Relaxed surfaces of RbCuZrTe3 (P21/m)

Miller indices refer to the conventional cell with roughly a = 9.7 Å, b = 4.2 Å, c = 10.6 Å, beta = 114.1°. A slab's termination, or an adsorbate's site, needn't be the most stable one. Unless it was free, the lattice is the bulk crystal's, which may come from another functional.

A (001) slab (4 Cu, 4 Rb, 12 Te and 4 Zr atoms), relaxed in r2SCAN+rVV10:
24
Lattice="4.1582 0 0 0 9.5256 0 0 0 32.3014" pbc="T T F"
Te 3.119 7.947 7.633
Te 3.119 2.28 7.938
Zr 1.04 0.277 8.362
Rb 1.04 5.194 8.909
Cu 3.119 1.596 10.454
Te 1.04 0.083 11.094
Te 3.119 3.937 11.723
Cu 1.04 2.454 12.349
Rb 3.119 8.349 13.743
Zr 3.119 3.597 14.522
Te 1.04 1.598 14.807
Te 1.04 5.659 14.771
Te 3.119 3.867 17.53
Te 3.119 7.928 17.494
Zr 1.04 5.928 17.78
Rb 1.04 1.177 18.559
Cu 3.119 7.071 19.953
Te 1.04 5.589 20.579
Te 3.119 9.442 21.207
Cu 1.04 7.929 21.847
Rb 3.119 4.332 23.392
Zr 3.119 9.248 23.939
Te 1.04 7.246 24.363
Te 1.04 1.579 24.668

A (001) slab (4 Cu, 4 Rb, 12 Te and 4 Zr atoms), relaxed in r2SCAN+rVV10:
24
Lattice="4.1582 0 0 0 9.5256 0 0 0 34.1843" pbc="T T F"
Te 3.119 3.629 7.845
Cu 1.04 2.714 8.898
Rb 3.119 8.389 9.837
Zr 3.119 3.558 10.694
Te 1.04 5.656 10.885
Te 1.04 1.536 11.147
Te 3.119 7.989 13.639
Te 3.119 3.903 13.702
Zr 1.04 5.973 13.892
Rb 1.04 1.219 14.871
Cu 3.119 7.128 16.099
Te 1.04 5.633 16.685
Te 3.119 9.41 17.5
Cu 1.04 7.915 18.085
Rb 3.119 4.298 19.313
Zr 3.119 9.07 20.292
Te 1.04 1.614 20.483
Te 1.04 7.053 20.545
Te 3.119 3.982 23.037
Te 3.119 9.386 23.299
Zr 1.04 1.959 23.491
Rb 1.04 6.654 24.348
Cu 3.119 2.803 25.286
Te 1.04 1.888 26.339

A (100) slab (4 Cu, 4 Rb, 12 Te and 4 Zr atoms), relaxed in r2SCAN+rVV10:
24
Lattice="4.1582 0 0 0 10.334 0 0 0 31.955" pbc="T T F"
Te 1.04 8.524 8.112
Cu 1.04 0.68 8.531
Te 3.119 1.97 9.071
Rb 1.04 4.91 9.186
Zr 3.119 9.499 9.882
Te 3.119 6.862 11.307
Te 1.04 10.116 11.892
Zr 1.04 7.489 13.312
Rb 3.119 1.843 13.914
Te 1.04 4.783 14.073
Te 3.119 8.504 15.056
Cu 3.119 5.906 15.226
Cu 1.04 4.428 16.729
Te 1.04 1.83 16.899
Te 3.119 5.551 17.882
Rb 1.04 8.491 18.041
Zr 3.119 2.845 18.643
Te 3.119 0.218 20.063
Te 1.04 3.472 20.648
Zr 1.04 0.835 22.073
Rb 3.119 5.424 22.769
Te 1.04 8.364 22.884
Cu 3.119 9.654 23.424
Te 3.119 1.81 23.843

A (10-1) slab (4 Cu, 4 Rb, 12 Te and 4 Zr atoms), relaxed in r2SCAN+rVV10:
24
Lattice="4.1582 0 0 0 11.0073 0 0 0 31.9395" pbc="T T F"
Rb 3.119 2.739 8.343
Te 1.04 0.335 9.739
Te 3.119 7.914 10.304
Te 1.04 4.484 10.431
Zr 3.119 10.565 11.621
Cu 1.04 2.095 11.666
Cu 3.119 4.214 12.002
Zr 1.04 6.824 12.052
Te 3.119 1.872 13.26
Te 1.04 9.474 13.378
Te 3.119 5.959 13.918
Rb 1.04 3.569 15.675
Rb 3.119 8.897 16.265
Te 1.04 6.507 18.022
Te 3.119 2.992 18.562
Te 1.04 10.594 18.679
Zr 3.119 5.642 19.888
Cu 1.04 8.251 19.937
Zr 1.04 1.9 20.318
Cu 3.119 10.371 20.273
Te 3.119 7.981 21.508
Te 1.04 4.552 21.635
Te 3.119 1.123 22.2
Rb 1.04 9.727 23.597

A (10-2) slab (6 Cu, 6 Rb, 18 Te and 6 Zr atoms), relaxed in r2SCAN+rVV10:
36
Lattice="4.1582 0 0 0 17.8046 0 0 0 33.3539" pbc="T T F"
Rb 3.119 1.921 8.263
Te 1.04 16.896 8.519
Zr 3.119 15.457 10.002
Te 1.04 13.506 10.341
Te 1.04 2.608 10.916
Cu 1.04 17.755 11.014
Cu 3.119 1.685 12.193
Te 3.119 5.8 12.383
Te 3.119 16.8 12.374
Rb 3.119 12.135 13.054
Zr 1.04 4.052 13.421
Te 1.04 9.162 13.519
Te 3.119 2.397 14.676
Zr 3.119 7.609 14.784
Rb 1.04 17.313 15.321
Te 1.04 5.771 15.808
Cu 1.04 9.747 16.049
Te 1.04 12.425 16.006
Te 3.119 8.797 17.348
Cu 3.119 11.475 17.304
Te 3.119 15.451 17.546
Rb 3.119 3.909 18.033
Zr 1.04 13.613 18.57
Te 1.04 1.021 18.678
Te 3.119 12.06 19.834
Zr 3.119 17.17 19.933
Rb 1.04 9.087 20.3
Te 1.04 4.422 20.98
Te 1.04 15.422 20.971
Cu 1.04 1.733 21.161
Cu 3.119 3.467 22.339
Te 3.119 0.81 22.438
Te 3.119 7.716 23.013
Zr 1.04 5.765 23.352
Te 3.119 4.326 24.835
Rb 1.04 1.497 25.091

A (10-1) slab (8 Cu, 8 Rb, 24 Te and 8 Zr atoms), relaxed in r2SCAN+rVV10:
48
Lattice="8.3164 0 0 0 11.0073 0 0 0 32.8313" pbc="T T F"
Rb 5.231 8.453 8.29
Rb 3.065 2.726 8.73
Te 1.01 0.31 10.166
Te 5.229 0.402 10.187
Te 5.231 4.407 10.832
Te 3.069 7.829 10.819
Te 7.335 7.831 10.835
Te 0.971 4.363 10.884
Zr 3.104 10.58 12.035
Cu 1.038 2.007 12.135
Zr 7.296 10.558 12.07
Cu 5.212 2.102 12.169
Cu 3.119 4.188 12.405
Cu 7.236 4.157 12.494
Zr 5.194 6.656 12.519
Zr 1.035 6.606 12.563
Te 3.12 1.827 13.722
Te 5.185 9.385 13.741
Te 7.285 1.806 13.752
Te 1.051 9.371 13.767
Te 3.137 5.86 14.407
Te 7.257 5.887 14.429
Rb 1.037 3.495 16.183
Rb 5.204 3.461 16.194
Rb 3.121 8.971 16.648
Rb 7.27 9.005 16.638
Te 1.021 6.606 18.425
Te 5.217 6.579 18.403
Te 3.107 3.095 19.065
Te 7.29 3.081 19.09
Te 1.038 10.639 19.11
Te 5.189 10.66 19.08
Zr 7.281 5.809 20.312
Zr 3.123 5.86 20.269
Cu 5.239 8.309 20.338
Cu 1.039 8.278 20.426
Cu 7.262 10.364 20.662
Cu 3.12 10.459 20.697
Zr 1.054 1.885 20.797
Zr 5.179 1.908 20.761
Te 3.187 8.103 21.947
Te 1.09 4.637 22.013
Te 5.14 4.635 21.997
Te 7.244 8.059 21.999
Te 7.246 1.057 22.645
Te 3.148 1.148 22.665
Rb 1.093 9.739 24.101
Rb 7.243 4.012 24.542
